Sc2Ni3Rh3B4 (Cmmm)

This crystal was built from ScRh3B2 (P6/mmm; itself a constructed crystal) by replacing 50% of the Rh by Ni in an ordered pattern.

Method
Our DFT code relaxed the cell in r2SCAN, with our DFT code's soft PAW datasets, plane waves to 500 eV, Gaussian smearing of 0.1 eV. A copy was also relaxed with the hybrid HSE06 (our DFT code), PBEsol (our DFT code) and the machine-learned potential PET-OMat-S.

Computing times, on virtual CPUs of a shared AMD EPYC server
Method | k-points | One run
r2SCAN (our DFT code) | 7×7×5 | 52 s on 1 CPU
r2SCAN (VASP) | 7×7×5 | not given
PBEsol (our DFT code) | 7×7×5 | 46 s on 1 CPU
r2SCAN-L (VASP) | 7×7×5 | not given
r2SCAN (our DFT code, second run) | 7×7×5 | 2.3 min on 1 CPU
HSE06 (our DFT code) | 7×7×5 | 71 s on 6 CPUs
HISS (our DFT code) | 7×7×5 | 2.2 min on 6 CPUs
PET-OMat-S | n/a | under 1 s on 1 CPU
One run is the wall time to compute the 12-atom cell from scratch, at fixed geometry with those k-points, plus any analysis of its bands, orbitals and charges, which differs between methods.

A machine-learned potential finds that this structure, once disturbed, distorts and gains at least 21 meV per atom. The properties listed below are for a state with no moment on Ni. HSE06 tends to make a metal's bands too wide and its moments too large, so a GGA is often nearer to measurement. The density of states is a broadened average over interpolated bands, and can be 20% or more from the value at the Fermi level itself.

Structure
{"space_group": "Cmmm (No. 65)", "abc_angstrom": [5.141, 8.688, 6.198], "angles": [90, 90, 90], "sites": [["B", "8n", 0, 0.3301, 0.2454], ["Sc", "4k", 0, 0, 0.2506], ["Ni", "4e", 0.25, 0.25, 0], ["Rh", "4f", 0.25, 0.25, 0.5], ["Rh", "2b", 0, 0.5, 0], ["Ni", "2c", 0, 0.5, 0.5]]}

Stability
At 0 K, r2SCAN finds it unstable, with imaginary vibration at the zone centre (down to 152i cm⁻¹).

Properties
Property | r2SCAN | HSE06 | PBEsol | PET-OMat-S
Formation energy (eV/atom) | −0.600 | −0.661 | −0.602 | −0.554
Volume per atom (Å³) | 11.54 | 11.44 | 11.38 | 11.69
Bulk modulus (GPa) | n/a | 229 | 230 | 211
Density of states within 0.4 eV of E_F (states/eV per atom) | 0.38 | 0.27 | 0.42 | n/a
Shear modulus (GPa) | n/a | 127 | 122 | 109
Debye temperature from elasticity (K) | n/a | 606 | 594 | 565

It has no band gap in r2SCAN. It has none in HSE06 or HISS either.